Relaxed structures from a DFT study of an adlayer of C2H5 on Ir(111)

They can include metastable forms and reference structures, such as a clean host or a free molecule. Learned potentials proposed many of the starting structures, and made any amorphous part.

A slab (C2H5Ir96), relaxed in rev-vdW-DF2 with the first 64 atoms held:
103
Lattice="10.9144 0 0 -5.4572 9.4522 0 0 0 27.5" pbc="T T F"
Ir 1.364 0.788 6
Ir 4.093 0.788 6
Ir 6.822 0.788 6
Ir 9.55 0.788 6
Ir 0 3.151 6
Ir 2.729 3.151 6
Ir 5.457 3.151 6
Ir 8.186 3.151 6
Ir -1.364 5.514 6
Ir 1.364 5.514 6
Ir 4.093 5.514 6
Ir 6.822 5.514 6
Ir -2.729 7.877 6
Ir 0 7.877 6
Ir 2.729 7.877 6
Ir 5.457 7.877 6
Ir 0 0 8.228
Ir 2.729 0 8.228
Ir 5.457 0 8.228
Ir 8.186 0 8.228
Ir -1.364 2.363 8.228
Ir 1.364 2.363 8.228
Ir 4.093 2.363 8.228
Ir 6.822 2.363 8.228
Ir -2.729 4.726 8.228
Ir 0 4.726 8.228
Ir 2.729 4.726 8.228
Ir 5.457 4.726 8.228
Ir -4.093 7.089 8.228
Ir -1.364 7.089 8.228
Ir 1.364 7.089 8.228
Ir 4.093 7.089 8.228
Ir 0 1.575 10.456
Ir 2.729 1.575 10.456
Ir 5.457 1.575 10.456
Ir 8.186 1.575 10.456
Ir -1.364 3.938 10.456
Ir 1.364 3.938 10.456
Ir 4.093 3.938 10.456
Ir 6.822 3.938 10.456
Ir -2.729 6.301 10.456
Ir 0 6.301 10.456
Ir 2.729 6.301 10.456
Ir 5.457 6.301 10.456
Ir -4.093 8.665 10.456
Ir -1.364 8.665 10.456
Ir 1.364 8.665 10.456
Ir 4.093 8.665 10.456
Ir 1.364 0.788 12.684
Ir 4.093 0.788 12.684
Ir 6.822 0.788 12.684
Ir 9.55 0.788 12.684
Ir 0 3.151 12.684
Ir 2.729 3.151 12.684
Ir 5.457 3.151 12.684
Ir 8.186 3.151 12.684
Ir -1.364 5.514 12.684
Ir 1.364 5.514 12.684
Ir 4.093 5.514 12.684
Ir 6.822 5.514 12.684
Ir -2.729 7.877 12.684
Ir 0 7.877 12.684
Ir 2.729 7.877 12.684
Ir 5.457 7.877 12.684
Ir -1.361 2.36 14.9
Ir 1.369 2.36 14.899
Ir 4.101 2.365 14.901
Ir 6.823 2.364 14.902
Ir 0.004 4.724 14.9
Ir 2.739 4.726 14.898
Ir 5.462 4.738 14.919
Ir 8.184 4.726 14.899
Ir -1.365 7.086 14.903
Ir 1.372 7.088 14.904
Ir 4.108 7.08 14.918
Ir 6.813 7.078 14.916
Ir -5.453 9.443 14.899
Ir -2.727 9.443 14.903
Ir 2.734 9.445 14.904
Ir 0.004 9.45 14.898
Ir 0.012 1.571 17.081
Ir 2.742 1.569 17.086
Ir 5.469 1.568 17.082
Ir 8.198 1.567 17.084
Ir -1.352 3.93 17.083
Ir 1.376 3.93 17.082
Ir 4.094 3.923 17.076
Ir 6.844 3.918 17.078
Ir -2.702 6.289 17.078
Ir 0.014 6.294 17.084
Ir 2.728 6.29 17.078
Ir -4.082 8.672 17.077
Ir -1.352 8.658 17.081
Ir 1.373 8.659 17.083
Ir 4.101 8.671 17.079
Ir 5.474 6.296 17.221
C 5.462 6.269 19.357
H 5.408 5.207 19.639
H 4.511 6.742 19.647
H -3.314 6.486 19.762
H -4.214 8.023 19.774
C 6.635 6.951 20.032
H 6.532 6.881 21.131

A slab (C2H5Ir96), relaxed in rev-vdW-DF2 with the first 64 atoms held:
103
Lattice="10.9144 0 0 -5.4572 9.4522 0 0 0 27.5" pbc="T T F"
Ir 1.364 0.788 6
Ir 4.093 0.788 6
Ir 6.822 0.788 6
Ir 9.55 0.788 6
Ir 0 3.151 6
Ir 2.729 3.151 6
Ir 5.457 3.151 6
Ir 8.186 3.151 6
Ir -1.364 5.514 6
Ir 1.364 5.514 6
Ir 4.093 5.514 6
Ir 6.822 5.514 6
Ir -2.729 7.877 6
Ir 0 7.877 6
Ir 2.729 7.877 6
Ir 5.457 7.877 6
Ir 0 0 8.228
Ir 2.729 0 8.228
Ir 5.457 0 8.228
Ir 8.186 0 8.228
Ir -1.364 2.363 8.228
Ir 1.364 2.363 8.228
Ir 4.093 2.363 8.228
Ir 6.822 2.363 8.228
Ir -2.729 4.726 8.228
Ir 0 4.726 8.228
Ir 2.729 4.726 8.228
Ir 5.457 4.726 8.228
Ir -4.093 7.089 8.228
Ir -1.364 7.089 8.228
Ir 1.364 7.089 8.228
Ir 4.093 7.089 8.228
Ir 0 1.575 10.456
Ir 2.729 1.575 10.456
Ir 5.457 1.575 10.456
Ir 8.186 1.575 10.456
Ir -1.364 3.938 10.456
Ir 1.364 3.938 10.456
Ir 4.093 3.938 10.456
Ir 6.822 3.938 10.456
Ir -2.729 6.301 10.456
Ir 0 6.301 10.456
Ir 2.729 6.301 10.456
Ir 5.457 6.301 10.456
Ir -4.093 8.665 10.456
Ir -1.364 8.665 10.456
Ir 1.364 8.665 10.456
Ir 4.093 8.665 10.456
Ir 1.364 0.788 12.684
Ir 4.093 0.788 12.684
Ir 6.822 0.788 12.684
Ir 9.55 0.788 12.684
Ir 0 3.151 12.684
Ir 2.729 3.151 12.684
Ir 5.457 3.151 12.684
Ir 8.186 3.151 12.684
Ir -1.364 5.514 12.684
Ir 1.364 5.514 12.684
Ir 4.093 5.514 12.684
Ir 6.822 5.514 12.684
Ir -2.729 7.877 12.684
Ir 0 7.877 12.684
Ir 2.729 7.877 12.684
Ir 5.457 7.877 12.684
Ir 0.009 0.002 14.902
Ir 2.731 0.001 14.902
Ir -1.354 2.363 14.899
Ir 1.37 2.375 14.918
Ir 4.092 2.364 14.898
Ir 6.826 2.361 14.9
Ir -2.72 4.724 14.905
Ir 0.016 4.717 14.916
Ir 2.721 4.715 14.918
Ir 5.457 4.724 14.902
Ir -4.089 7.087 14.898
Ir -1.358 7.082 14.905
Ir 1.37 7.08 14.899
Ir 4.096 7.081 14.901
Ir 0.004 9.45 14.9
Ir 2.734 9.449 14.898
Ir 0.001 1.559 17.078
Ir 2.751 1.557 17.077
Ir 5.468 1.569 17.083
Ir 8.196 1.565 17.081
Ir -1.365 3.925 17.079
Ir 4.12 3.929 17.077
Ir 6.833 3.931 17.084
Ir -2.72 6.296 17.083
Ir 0.011 6.309 17.079
Ir 2.744 6.309 17.078
Ir 5.47 6.295 17.081
Ir -4.08 8.657 17.081
Ir -1.351 8.658 17.084
Ir 1.379 8.661 17.081
Ir 4.106 8.657 17.087
Ir 1.373 3.934 17.219
C 1.407 3.917 19.353
H 1.473 2.856 19.641
H 2.353 4.401 19.64
H -0.733 4.113 19.767
H 0.15 5.66 19.765
C 0.228 4.59 20.03
H 0.34 4.529 21.128

A slab (C4H10Ir96), relaxed in rev-vdW-DF2 with the first 64 atoms held:
110
Lattice="10.9144 0 0 -5.4572 9.4522 0 0 0 27.5" pbc="T T F"
Ir 1.364 0.788 6
Ir 4.093 0.788 6
Ir 6.822 0.788 6
Ir 9.55 0.788 6
Ir 0 3.151 6
Ir 2.729 3.151 6
Ir 5.457 3.151 6
Ir 8.186 3.151 6
Ir -1.364 5.514 6
Ir 1.364 5.514 6
Ir 4.093 5.514 6
Ir 6.822 5.514 6
Ir -2.729 7.877 6
Ir 0 7.877 6
Ir 2.729 7.877 6
Ir 5.457 7.877 6
Ir 0 0 8.228
Ir 2.729 0 8.228
Ir 5.457 0 8.228
Ir 8.186 0 8.228
Ir -1.364 2.363 8.228
Ir 1.364 2.363 8.228
Ir 4.093 2.363 8.228
Ir 6.822 2.363 8.228
Ir -2.729 4.726 8.228
Ir 0 4.726 8.228
Ir 2.729 4.726 8.228
Ir 5.457 4.726 8.228
Ir -4.093 7.089 8.228
Ir -1.364 7.089 8.228
Ir 1.364 7.089 8.228
Ir 4.093 7.089 8.228
Ir 0 1.575 10.456
Ir 2.729 1.575 10.456
Ir 5.457 1.575 10.456
Ir 8.186 1.575 10.456
Ir -1.364 3.938 10.456
Ir 1.364 3.938 10.456
Ir 4.093 3.938 10.456
Ir 6.822 3.938 10.456
Ir -2.729 6.301 10.456
Ir 0 6.301 10.456
Ir 2.729 6.301 10.456
Ir 5.457 6.301 10.456
Ir -4.093 8.665 10.456
Ir -1.364 8.665 10.456
Ir 1.364 8.665 10.456
Ir 4.093 8.665 10.456
Ir 1.364 0.788 12.684
Ir 4.093 0.788 12.684
Ir 6.822 0.788 12.684
Ir 9.55 0.788 12.684
Ir 0 3.151 12.684
Ir 2.729 3.151 12.684
Ir 5.457 3.151 12.684
Ir 8.186 3.151 12.684
Ir -1.364 5.514 12.684
Ir 1.364 5.514 12.684
Ir 4.093 5.514 12.684
Ir 6.822 5.514 12.684
Ir -2.729 7.877 12.684
Ir 0 7.877 12.684
Ir 2.729 7.877 12.684
Ir 5.457 7.877 12.684
Ir -1.353 2.359 14.899
Ir 1.37 2.368 14.914
Ir 4.09 2.357 14.896
Ir 6.825 2.361 14.896
Ir -2.723 4.729 14.903
Ir 0.015 4.716 14.916
Ir 2.721 4.713 14.911
Ir 5.461 4.729 14.903
Ir -4.087 7.104 14.913
Ir -1.364 7.085 14.899
Ir 1.368 7.081 14.895
Ir 4.099 7.083 14.898
Ir -5.437 9.447 14.916
Ir -2.738 9.445 14.914
Ir -0.001 9.449 14.898
Ir 2.739 9.45 14.901
Ir -0.003 1.575 17.07
Ir 2.751 1.567 17.07
Ir 5.469 1.567 17.08
Ir 8.193 1.57 17.081
Ir -1.365 3.928 17.075
Ir 4.119 3.925 17.078
Ir 6.835 3.929 17.081
Ir -2.71 6.285 17.077
Ir 0.007 6.31 17.077
Ir 2.735 6.307 17.07
Ir 5.462 6.285 17.072
Ir -1.341 8.655 17.076
Ir 1.375 8.66 17.079
Ir 4.091 8.66 17.08
Ir 1.383 3.934 17.222
Ir -4.09 8.654 17.228
C 1.367 3.911 19.357
C -4.074 8.656 19.362
H 1.327 2.849 19.647
H 0.409 4.37 19.646
H 1.429 0.264 19.656
H -3.121 8.188 19.652
H 3.5 4.154 19.773
H 2.583 5.681 19.765
H 5.61 6.893 19.758
H 4.704 8.427 19.773
C 2.529 4.611 20.036
C 5.671 7.961 20.035
H 2.419 4.551 21.135
H 5.779 8.014 21.135

A slab (C4H10Ir96), relaxed in rev-vdW-DF2 with the first 64 atoms held:
110
Lattice="10.9144 0 0 -5.4572 9.4522 0 0 0 27.5" pbc="T T F"
Ir 1.364 0.788 6
Ir 4.093 0.788 6
Ir 6.822 0.788 6
Ir 9.55 0.788 6
Ir 0 3.151 6
Ir 2.729 3.151 6
Ir 5.457 3.151 6
Ir 8.186 3.151 6
Ir -1.364 5.514 6
Ir 1.364 5.514 6
Ir 4.093 5.514 6
Ir 6.822 5.514 6
Ir -2.729 7.877 6
Ir 0 7.877 6
Ir 2.729 7.877 6
Ir 5.457 7.877 6
Ir 0 0 8.228
Ir 2.729 0 8.228
Ir 5.457 0 8.228
Ir 8.186 0 8.228
Ir -1.364 2.363 8.228
Ir 1.364 2.363 8.228
Ir 4.093 2.363 8.228
Ir 6.822 2.363 8.228
Ir -2.729 4.726 8.228
Ir 0 4.726 8.228
Ir 2.729 4.726 8.228
Ir 5.457 4.726 8.228
Ir -4.093 7.089 8.228
Ir -1.364 7.089 8.228
Ir 1.364 7.089 8.228
Ir 4.093 7.089 8.228
Ir 0 1.575 10.456
Ir 2.729 1.575 10.456
Ir 5.457 1.575 10.456
Ir 8.186 1.575 10.456
Ir -1.364 3.938 10.456
Ir 1.364 3.938 10.456
Ir 4.093 3.938 10.456
Ir 6.822 3.938 10.456
Ir -2.729 6.301 10.456
Ir 0 6.301 10.456
Ir 2.729 6.301 10.456
Ir 5.457 6.301 10.456
Ir -4.093 8.665 10.456
Ir -1.364 8.665 10.456
Ir 1.364 8.665 10.456
Ir 4.093 8.665 10.456
Ir 1.364 0.788 12.684
Ir 4.093 0.788 12.684
Ir 6.822 0.788 12.684
Ir 9.55 0.788 12.684
Ir 0 3.151 12.684
Ir 2.729 3.151 12.684
Ir 5.457 3.151 12.684
Ir 8.186 3.151 12.684
Ir -1.364 5.514 12.684
Ir 1.364 5.514 12.684
Ir 4.093 5.514 12.684
Ir 6.822 5.514 12.684
Ir -2.729 7.877 12.684
Ir 0 7.877 12.684
Ir 2.729 7.877 12.684
Ir 5.457 7.877 12.684
Ir -1.359 2.377 14.915
Ir 1.365 2.363 14.894
Ir 4.101 2.365 14.897
Ir 6.828 2.366 14.898
Ir -2.718 4.719 14.913
Ir -0.007 4.716 14.912
Ir 2.734 4.726 14.897
Ir 5.467 4.739 14.92
Ir -1.364 7.08 14.899
Ir 1.37 7.082 14.902
Ir 4.108 7.08 14.915
Ir 6.814 7.074 14.916
Ir -5.455 9.447 14.898
Ir -2.727 9.443 14.899
Ir 0.005 9.449 14.893
Ir 2.738 9.451 14.904
Ir 0.021 1.561 17.075
Ir 2.74 1.569 17.084
Ir 5.463 1.565 17.076
Ir 8.189 1.558 17.076
Ir 1.386 3.927 17.074
Ir 4.094 3.923 17.074
Ir 6.829 3.92 17.072
Ir -2.706 6.304 17.073
Ir 0.013 6.306 17.075
Ir 2.727 6.291 17.074
Ir -4.08 8.671 17.074
Ir -1.351 8.661 17.076
Ir 1.373 8.658 17.085
Ir 4.1 8.671 17.076
Ir -1.36 3.928 17.231
Ir 5.469 6.299 17.225
C -1.328 3.927 19.364
C 5.441 6.271 19.359
H -0.402 3.401 19.648
H 5.334 5.212 19.641
H 4.512 6.786 19.65
H -1.212 4.982 19.657
H -3.323 6.415 19.747
H 8.281 2.228 19.799
H 7.437 3.793 19.756
H -4.177 7.973 19.808
C 8.384 3.299 20.044
C 6.642 6.899 20.042
H 8.479 3.384 21.143
H 6.548 6.802 21.14

A slab (C4H10Ir96), relaxed in rev-vdW-DF2 with the first 64 atoms held:
110
Lattice="10.9144 0 0 -5.4572 9.4522 0 0 0 27.5" pbc="T T F"
Ir 1.364 0.788 6
Ir 4.093 0.788 6
Ir 6.822 0.788 6
Ir 9.55 0.788 6
Ir 0 3.151 6
Ir 2.729 3.151 6
Ir 5.457 3.151 6
Ir 8.186 3.151 6
Ir -1.364 5.514 6
Ir 1.364 5.514 6
Ir 4.093 5.514 6
Ir 6.822 5.514 6
Ir -2.729 7.877 6
Ir 0 7.877 6
Ir 2.729 7.877 6
Ir 5.457 7.877 6
Ir 0 0 8.228
Ir 2.729 0 8.228
Ir 5.457 0 8.228
Ir 8.186 0 8.228
Ir -1.364 2.363 8.228
Ir 1.364 2.363 8.228
Ir 4.093 2.363 8.228
Ir 6.822 2.363 8.228
Ir -2.729 4.726 8.228
Ir 0 4.726 8.228
Ir 2.729 4.726 8.228
Ir 5.457 4.726 8.228
Ir -4.093 7.089 8.228
Ir -1.364 7.089 8.228
Ir 1.364 7.089 8.228
Ir 4.093 7.089 8.228
Ir 0 1.575 10.456
Ir 2.729 1.575 10.456
Ir 5.457 1.575 10.456
Ir 8.186 1.575 10.456
Ir -1.364 3.938 10.456
Ir 1.364 3.938 10.456
Ir 4.093 3.938 10.456
Ir 6.822 3.938 10.456
Ir -2.729 6.301 10.456
Ir 0 6.301 10.456
Ir 2.729 6.301 10.456
Ir 5.457 6.301 10.456
Ir -4.093 8.665 10.456
Ir -1.364 8.665 10.456
Ir 1.364 8.665 10.456
Ir 4.093 8.665 10.456
Ir 1.364 0.788 12.684
Ir 4.093 0.788 12.684
Ir 6.822 0.788 12.684
Ir 9.55 0.788 12.684
Ir 0 3.151 12.684
Ir 2.729 3.151 12.684
Ir 5.457 3.151 12.684
Ir 8.186 3.151 12.684
Ir -1.364 5.514 12.684
Ir 1.364 5.514 12.684
Ir 4.093 5.514 12.684
Ir 6.822 5.514 12.684
Ir -2.729 7.877 12.684
Ir 0 7.877 12.684
Ir 2.729 7.877 12.684
Ir 5.457 7.877 12.684
Ir 2.732 0.005 14.917
Ir 5.456 0 14.893
Ir -1.357 2.361 14.901
Ir 1.381 2.353 14.913
Ir 4.088 2.355 14.913
Ir 6.818 2.364 14.903
Ir 0.005 4.719 14.901
Ir 2.74 4.719 14.894
Ir 5.461 4.731 14.917
Ir 8.185 4.726 14.893
Ir -1.368 7.09 14.903
Ir 1.371 7.087 14.901
Ir 4.11 7.079 14.913
Ir 6.817 7.081 14.913
Ir -5.446 9.445 14.894
Ir 2.734 9.445 14.901
Ir -0.001 1.568 17.074
Ir 5.482 1.563 17.075
Ir 8.199 1.567 17.083
Ir -1.357 3.932 17.082
Ir 1.371 3.943 17.076
Ir 4.09 3.94 17.07
Ir 6.843 3.92 17.074
Ir -2.704 6.289 17.075
Ir 0.013 6.293 17.083
Ir 2.727 6.294 17.074
Ir -1.343 8.646 17.074
Ir -4.096 8.666 17.07
Ir 1.372 8.658 17.082
Ir 4.099 8.669 17.076
Ir 2.744 1.571 17.233
Ir 5.472 6.297 17.233
C 2.74 1.529 19.366
C 5.468 6.256 19.366
H 2.825 0.468 19.648
H 5.552 5.195 19.648
H 1.738 1.876 19.662
H 4.467 6.605 19.662
H 4.834 1.982 19.797
H 3.773 3.415 19.753
H -3.352 6.706 19.798
H -4.41 8.14 19.752
C 3.822 2.349 20.043
C 6.552 7.075 20.043
H 3.704 2.302 21.142
H 6.434 7.028 21.142

A slab (C4H10Ir96), relaxed in rev-vdW-DF2 with the first 64 atoms held:
110
Lattice="10.9144 0 0 -5.4572 9.4522 0 0 0 27.5" pbc="T T F"
Ir 1.364 0.788 6
Ir 4.093 0.788 6
Ir 6.822 0.788 6
Ir 9.55 0.788 6
Ir 0 3.151 6
Ir 2.729 3.151 6
Ir 5.457 3.151 6
Ir 8.186 3.151 6
Ir -1.364 5.514 6
Ir 1.364 5.514 6
Ir 4.093 5.514 6
Ir 6.822 5.514 6
Ir -2.729 7.877 6
Ir 0 7.877 6
Ir 2.729 7.877 6
Ir 5.457 7.877 6
Ir 0 0 8.228
Ir 2.729 0 8.228
Ir 5.457 0 8.228
Ir 8.186 0 8.228
Ir -1.364 2.363 8.228
Ir 1.364 2.363 8.228
Ir 4.093 2.363 8.228
Ir 6.822 2.363 8.228
Ir -2.729 4.726 8.228
Ir 0 4.726 8.228
Ir 2.729 4.726 8.228
Ir 5.457 4.726 8.228
Ir -4.093 7.089 8.228
Ir -1.364 7.089 8.228
Ir 1.364 7.089 8.228
Ir 4.093 7.089 8.228
Ir 0 1.575 10.456
Ir 2.729 1.575 10.456
Ir 5.457 1.575 10.456
Ir 8.186 1.575 10.456
Ir -1.364 3.938 10.456
Ir 1.364 3.938 10.456
Ir 4.093 3.938 10.456
Ir 6.822 3.938 10.456
Ir -2.729 6.301 10.456
Ir 0 6.301 10.456
Ir 2.729 6.301 10.456
Ir 5.457 6.301 10.456
Ir -4.093 8.665 10.456
Ir -1.364 8.665 10.456
Ir 1.364 8.665 10.456
Ir 4.093 8.665 10.456
Ir 1.364 0.788 12.684
Ir 4.093 0.788 12.684
Ir 6.822 0.788 12.684
Ir 9.55 0.788 12.684
Ir 0 3.151 12.684
Ir 2.729 3.151 12.684
Ir 5.457 3.151 12.684
Ir 8.186 3.151 12.684
Ir -1.364 5.514 12.684
Ir 1.364 5.514 12.684
Ir 4.093 5.514 12.684
Ir 6.822 5.514 12.684
Ir -2.729 7.877 12.684
Ir 0 7.877 12.684
Ir 2.729 7.877 12.684
Ir 5.457 7.877 12.684
Ir 5.467 0 14.893
Ir 8.192 0.006 14.914
Ir 1.364 2.36 14.899
Ir 4.106 2.366 14.902
Ir 6.836 2.356 14.916
Ir 9.54 2.35 14.914
Ir 0.002 4.718 14.899
Ir 2.739 4.726 14.895
Ir 5.464 4.734 14.919
Ir 8.184 4.72 14.894
Ir -1.364 7.086 14.9
Ir 1.377 7.092 14.901
Ir 4.106 7.084 14.915
Ir 6.812 7.078 14.912
Ir -2.727 9.444 14.9
Ir 5.456 9.446 14.893
Ir 0.026 1.569 17.076
Ir 2.743 1.568 17.085
Ir 5.456 1.564 17.076
Ir -1.347 3.942 17.074
Ir 1.377 3.931 17.079
Ir 4.09 3.926 17.075
Ir 6.837 3.931 17.073
Ir -2.702 6.295 17.072
Ir 0.016 6.295 17.085
Ir 2.728 6.292 17.075
Ir -4.083 8.672 17.074
Ir -1.353 8.657 17.077
Ir 1.364 8.654 17.074
Ir 4.11 8.663 17.072
Ir 8.199 1.575 17.234
Ir 5.474 6.297 17.227
C 8.202 1.56 19.368
C 5.45 6.263 19.36
H 5.313 5.207 19.641
H 7.336 0.945 19.656
H 9.114 1.018 19.663
H 7.239 3.487 19.743
H -3.311 6.342 19.748
H 4.536 6.803 19.652
H -1.895 3.545 19.786
H -4.12 7.926 19.813
C 8.143 2.921 20.036
C 6.669 6.854 20.044
H 8.118 2.806 21.136
H 6.572 6.756 21.142

A slab (C6H15Ir96), relaxed in rev-vdW-DF2 with the first 64 atoms held:
117
Lattice="10.9144 0 0 -5.4572 9.4522 0 0 0 27.5" pbc="T T F"
Ir 1.364 0.788 6
Ir 4.093 0.788 6
Ir 6.822 0.788 6
Ir 9.55 0.788 6
Ir 0 3.151 6
Ir 2.729 3.151 6
Ir 5.457 3.151 6
Ir 8.186 3.151 6
Ir -1.364 5.514 6
Ir 1.364 5.514 6
Ir 4.093 5.514 6
Ir 6.822 5.514 6
Ir -2.729 7.877 6
Ir 0 7.877 6
Ir 2.729 7.877 6
Ir 5.457 7.877 6
Ir 0 0 8.228
Ir 2.729 0 8.228
Ir 5.457 0 8.228
Ir 8.186 0 8.228
Ir -1.364 2.363 8.228
Ir 1.364 2.363 8.228
Ir 4.093 2.363 8.228
Ir 6.822 2.363 8.228
Ir -2.729 4.726 8.228
Ir 0 4.726 8.228
Ir 2.729 4.726 8.228
Ir 5.457 4.726 8.228
Ir -4.093 7.089 8.228
Ir -1.364 7.089 8.228
Ir 1.364 7.089 8.228
Ir 4.093 7.089 8.228
Ir 0 1.575 10.456
Ir 2.729 1.575 10.456
Ir 5.457 1.575 10.456
Ir 8.186 1.575 10.456
Ir -1.364 3.938 10.456
Ir 1.364 3.938 10.456
Ir 4.093 3.938 10.456
Ir 6.822 3.938 10.456
Ir -2.729 6.301 10.456
Ir 0 6.301 10.456
Ir 2.729 6.301 10.456
Ir 5.457 6.301 10.456
Ir -4.093 8.665 10.456
Ir -1.364 8.665 10.456
Ir 1.364 8.665 10.456
Ir 4.093 8.665 10.456
Ir 1.364 0.788 12.684
Ir 4.093 0.788 12.684
Ir 6.822 0.788 12.684
Ir 9.55 0.788 12.684
Ir 0 3.151 12.684
Ir 2.729 3.151 12.684
Ir 5.457 3.151 12.684
Ir 8.186 3.151 12.684
Ir -1.364 5.514 12.684
Ir 1.364 5.514 12.684
Ir 4.093 5.514 12.684
Ir 6.822 5.514 12.684
Ir -2.729 7.877 12.684
Ir 0 7.877 12.684
Ir 2.729 7.877 12.684
Ir 5.457 7.877 12.684
Ir 2.733 0.007 14.915
Ir 5.462 0.004 14.888
Ir 8.192 0.007 14.912
Ir 1.377 2.353 14.91
Ir 4.094 2.357 14.915
Ir 6.832 2.357 14.915
Ir 9.545 2.351 14.915
Ir 0.003 4.713 14.902
Ir 2.741 4.719 14.891
Ir 5.463 4.727 14.916
Ir 8.184 4.721 14.889
Ir -1.366 7.09 14.9
Ir 1.377 7.092 14.899
Ir 4.108 7.082 14.911
Ir 6.817 7.081 14.91
Ir -5.451 9.448 14.889
Ir 0.013 1.562 17.069
Ir 5.471 1.562 17.069
Ir -1.352 3.943 17.072
Ir 1.375 3.944 17.072
Ir 4.09 3.941 17.07
Ir 6.838 3.931 17.07
Ir -2.703 6.295 17.069
Ir 0.016 6.294 17.084
Ir 2.729 6.295 17.071
Ir -1.344 8.646 17.069
Ir -4.095 8.664 17.07
Ir 1.362 8.655 17.073
Ir 4.108 8.659 17.069
Ir 2.738 1.571 17.235
Ir 8.199 1.574 17.241
Ir 5.474 6.296 17.238
C 2.795 1.539 19.367
C 8.206 1.539 19.374
C 5.44 6.27 19.369
H 2.957 0.486 19.646
H 3.7 2.1 19.65
H 9.065 0.913 19.663
H 7.29 0.998 19.66
H 5.388 5.207 19.657
H 4.483 6.736 19.654
H 0.649 1.571 19.779
H 1.422 3.173 19.838
H -1.738 3.457 19.784
H 7.399 3.524 19.802
H -3.342 6.503 19.798
H -4.254 8.031 19.789
C 1.572 2.104 20.068
C 8.268 2.892 20.059
C 6.602 6.961 20.059
H 1.682 2.007 21.165
H 8.275 2.764 21.158
H 6.487 6.9 21.158

A slab (C6H15Ir96), relaxed in rev-vdW-DF2 with the first 64 atoms held:
117
Lattice="10.9144 0 0 -5.4572 9.4522 0 0 0 27.5" pbc="T T F"
Ir 1.364 0.788 6
Ir 4.093 0.788 6
Ir 6.822 0.788 6
Ir 9.55 0.788 6
Ir 0 3.151 6
Ir 2.729 3.151 6
Ir 5.457 3.151 6
Ir 8.186 3.151 6
Ir -1.364 5.514 6
Ir 1.364 5.514 6
Ir 4.093 5.514 6
Ir 6.822 5.514 6
Ir -2.729 7.877 6
Ir 0 7.877 6
Ir 2.729 7.877 6
Ir 5.457 7.877 6
Ir 0 0 8.228
Ir 2.729 0 8.228
Ir 5.457 0 8.228
Ir 8.186 0 8.228
Ir -1.364 2.363 8.228
Ir 1.364 2.363 8.228
Ir 4.093 2.363 8.228
Ir 6.822 2.363 8.228
Ir -2.729 4.726 8.228
Ir 0 4.726 8.228
Ir 2.729 4.726 8.228
Ir 5.457 4.726 8.228
Ir -4.093 7.089 8.228
Ir -1.364 7.089 8.228
Ir 1.364 7.089 8.228
Ir 4.093 7.089 8.228
Ir 0 1.575 10.456
Ir 2.729 1.575 10.456
Ir 5.457 1.575 10.456
Ir 8.186 1.575 10.456
Ir -1.364 3.938 10.456
Ir 1.364 3.938 10.456
Ir 4.093 3.938 10.456
Ir 6.822 3.938 10.456
Ir -2.729 6.301 10.456
Ir 0 6.301 10.456
Ir 2.729 6.301 10.456
Ir 5.457 6.301 10.456
Ir -4.093 8.665 10.456
Ir -1.364 8.665 10.456
Ir 1.364 8.665 10.456
Ir 4.093 8.665 10.456
Ir 1.364 0.788 12.684
Ir 4.093 0.788 12.684
Ir 6.822 0.788 12.684
Ir 9.55 0.788 12.684
Ir 0 3.151 12.684
Ir 2.729 3.151 12.684
Ir 5.457 3.151 12.684
Ir 8.186 3.151 12.684
Ir -1.364 5.514 12.684
Ir 1.364 5.514 12.684
Ir 4.093 5.514 12.684
Ir 6.822 5.514 12.684
Ir -2.729 7.877 12.684
Ir 0 7.877 12.684
Ir 2.729 7.877 12.684
Ir 5.457 7.877 12.684
Ir 0.002 0.009 14.916
Ir -1.352 2.353 14.916
Ir 1.355 2.35 14.908
Ir 4.095 2.355 14.902
Ir 6.835 2.361 14.897
Ir -2.722 4.736 14.914
Ir 0.004 4.724 14.893
Ir 2.729 4.721 14.898
Ir 5.467 4.726 14.89
Ir -4.082 7.084 14.909
Ir -1.368 7.08 14.91
Ir 1.366 7.101 14.915
Ir 4.1 7.095 14.896
Ir -2.725 9.447 14.896
Ir 0.014 9.437 14.912
Ir 2.727 9.445 14.909
Ir 2.751 1.568 17.073
Ir 5.469 1.582 17.078
Ir 8.186 1.578 17.067
Ir -1.349 3.932 17.073
Ir 1.378 3.942 17.069
Ir 4.105 3.931 17.075
Ir 6.82 3.929 17.071
Ir 0.016 6.29 17.067
Ir 2.752 6.283 17.075
Ir 5.457 6.29 17.072
Ir 4.106 8.647 17.066
Ir -4.074 8.654 17.069
Ir -1.366 8.664 17.069
Ir 0.018 1.568 17.224
Ir -2.709 6.288 17.236
Ir 1.375 8.662 17.222
C -0.019 1.516 19.357
C -2.716 6.287 19.368
C 1.436 8.64 19.356
H -0.038 0.45 19.633
H -0.989 1.951 19.648
H 1.541 7.581 19.642
H 2.368 9.152 19.642
H 7.255 5.798 19.657
H -2.785 7.346 19.665
H 5.606 0.894 19.811
H 2.104 1.79 19.799
H 1.168 3.302 19.795
H -1.459 4.545 19.768
H -0.574 6.088 19.767
H -0.709 8.789 19.769
C -1.534 5.614 20.041
C 1.124 2.23 20.057
C 0.244 9.274 20.052
H -1.634 5.671 21.141
H 0.35 9.184 21.15
H 1.004 2.159 21.155
